Relaxed surfaces of TaPd10Cu4 (C2/m)

Miller indices refer to the conventional cell with roughly a = 4.8 Å, b = 8.2 Å, c = 11.1 Å, beta = 98.2°. A slab's termination, or an adsorbate's site, needn't be the most stable one. Unless it was free, the lattice is the bulk crystal's, which may come from another functional.

A (001) slab (4 Cu, 10 Pd and 1 Ta atoms), relaxed in RPBE:
15
Lattice="4.8023 0 0 2.3549 4.1853 0 0 0 23.8099" pbc="T T F"
Pd 4.738 0.111 7.477
Pd 2.324 1.484 7.477
Pd 4.725 2.888 7.477
Cu 3.153 0.091 9.662
Cu 5.532 1.482 9.662
Pd 3.147 2.83 9.731
Pd 1.515 0.222 11.905
Ta 3.868 1.598 11.905
Pd 6.221 2.973 11.905
Pd 4.589 0.365 14.079
Cu 2.204 1.713 14.148
Cu 4.583 3.104 14.148
Pd 3.011 0.307 16.333
Pd 5.413 1.712 16.333
Pd 2.998 3.085 16.333

A (001) slab with O added as an adsorbate (12 Cu, 1 O, 30 Pd and 3 Ta atoms), relaxed in RPBE with the first 27 atoms held:
46
Lattice="7.1572 4.1853 0 -0.0925 8.3706 0 0 0 23.8099" pbc="T T F"
Pd 2.324 1.484 6.227
Pd 4.725 2.888 6.227
Pd 2.29 4.296 6.227
Pd 7.093 4.296 6.227
Pd 4.678 5.669 6.227
Pd 2.277 7.073 6.227
Pd 7.08 7.073 6.227
Pd 4.645 8.481 6.227
Pd 7.033 9.854 6.227
Cu 0.729 1.482 8.412
Cu 0.706 4.276 8.412
Cu 5.508 4.276 8.412
Cu 3.084 5.667 8.412
Cu 3.061 8.462 8.412
Cu 5.439 9.852 8.412
Pd 3.147 2.83 8.481
Pd 0.7 7.015 8.481
Pd 5.502 7.015 8.481
Pd 1.419 2.973 10.655
Pd 3.87 4.407 10.655
Ta 1.421 5.783 10.655
Ta 6.223 5.783 10.655
Pd 3.773 7.159 10.655
Pd 1.423 8.592 10.655
Pd 6.225 8.592 10.655
Ta 3.776 9.968 10.655
Pd 6.128 11.344 10.655
Pd 2.137 4.549 12.842
Pd 6.95 4.535 12.837
Pd 4.504 8.732 12.819
Cu 2.223 1.72 12.899
Cu 4.589 3.108 12.905
Cu 4.567 5.899 12.886
Cu 2.143 7.29 12.887
Cu 6.941 7.285 12.897
Cu 6.921 10.086 12.905
Pd 0.61 1.692 15.094
Pd 5.377 4.508 15.063
Pd 2.991 5.933 15.078
Pd 0.568 7.283 15.063
Pd 5.342 7.289 15.072
Pd 2.948 8.668 15.074
Pd 5.334 10.096 15.061
Pd 3.064 3.104 15.187
Pd 0.554 4.553 15.193
O 1.39 3.093 16.328

A (001) slab with O added as an adsorbate (12 Cu, 1 O, 30 Pd and 3 Ta atoms), relaxed in RPBE with the first 27 atoms held:
46
Lattice="7.1572 4.1853 0 -0.0925 8.3706 0 0 0 23.8099" pbc="T T F"
Pd 2.324 1.484 6.227
Pd 4.725 2.888 6.227
Pd 2.29 4.296 6.227
Pd 7.093 4.296 6.227
Pd 4.678 5.669 6.227
Pd 2.277 7.073 6.227
Pd 7.08 7.073 6.227
Pd 4.645 8.481 6.227
Pd 7.033 9.854 6.227
Cu 0.729 1.482 8.412
Cu 0.706 4.276 8.412
Cu 5.508 4.276 8.412
Cu 3.084 5.667 8.412
Cu 3.061 8.462 8.412
Cu 5.439 9.852 8.412
Pd 3.147 2.83 8.481
Pd 0.7 7.015 8.481
Pd 5.502 7.015 8.481
Pd 1.419 2.973 10.655
Pd 3.87 4.407 10.655
Ta 1.421 5.783 10.655
Ta 6.223 5.783 10.655
Pd 3.773 7.159 10.655
Pd 1.423 8.592 10.655
Pd 6.225 8.592 10.655
Ta 3.776 9.968 10.655
Pd 6.128 11.344 10.655
Pd 2.15 4.525 12.839
Pd 6.954 4.576 12.837
Pd 4.503 8.725 12.842
Cu 2.22 1.716 12.894
Cu 4.589 3.11 12.903
Cu 4.565 5.898 12.88
Cu 2.141 7.295 12.898
Cu 6.949 7.282 12.897
Cu 6.927 10.085 12.878
Pd 0.6 1.722 15.149
Pd 0.571 4.528 15.079
Pd 5.39 4.514 15.069
Pd 2.992 5.913 15.06
Pd 0.566 7.263 15.067
Pd 5.383 7.272 15.061
Pd 5.37 10.098 15.065
Pd 3.071 3.165 15.217
Pd 2.988 8.639 15.184
O 2.244 1.704 16.326

A (001) slab with OH added as an adsorbate (12 Cu, 1 H, 1 O, 30 Pd and 3 Ta atoms), relaxed in RPBE with the first 27 atoms held:
47
Lattice="7.1572 4.1853 0 -0.0925 8.3706 0 0 0 23.8099" pbc="T T F"
Pd 2.324 1.484 6.227
Pd 4.725 2.888 6.227
Pd 2.29 4.296 6.227
Pd 7.093 4.296 6.227
Pd 4.678 5.669 6.227
Pd 2.277 7.073 6.227
Pd 7.08 7.073 6.227
Pd 4.645 8.481 6.227
Pd 7.033 9.854 6.227
Cu 0.729 1.482 8.412
Cu 0.706 4.276 8.412
Cu 5.508 4.276 8.412
Cu 3.084 5.667 8.412
Cu 3.061 8.462 8.412
Cu 5.439 9.852 8.412
Pd 3.147 2.83 8.481
Pd 0.7 7.015 8.481
Pd 5.502 7.015 8.481
Pd 1.419 2.973 10.655
Pd 3.87 4.407 10.655
Ta 1.421 5.783 10.655
Ta 6.223 5.783 10.655
Pd 3.773 7.159 10.655
Pd 1.423 8.592 10.655
Pd 6.225 8.592 10.655
Ta 3.776 9.968 10.655
Pd 6.128 11.344 10.655
Pd 2.15 4.545 12.834
Pd 4.509 8.73 12.817
Cu 2.226 1.733 12.905
Cu 4.571 3.111 12.916
Pd 6.961 4.569 12.856
Cu 4.564 5.895 12.89
Cu 2.14 7.281 12.889
Cu 6.94 7.263 12.889
Cu 6.924 10.092 12.878
Pd 0.539 4.519 15.041
Pd 0.624 1.685 15.123
Pd 5.373 4.487 15.077
Pd 2.975 5.894 15.087
Pd 0.557 7.248 15.074
Pd 5.354 7.259 15.072
Pd 2.949 8.64 15.057
Pd 5.335 10.075 15.069
Pd 3.031 3.08 15.168
O 1.763 2.418 16.812
H 1.296 3.183 17.197
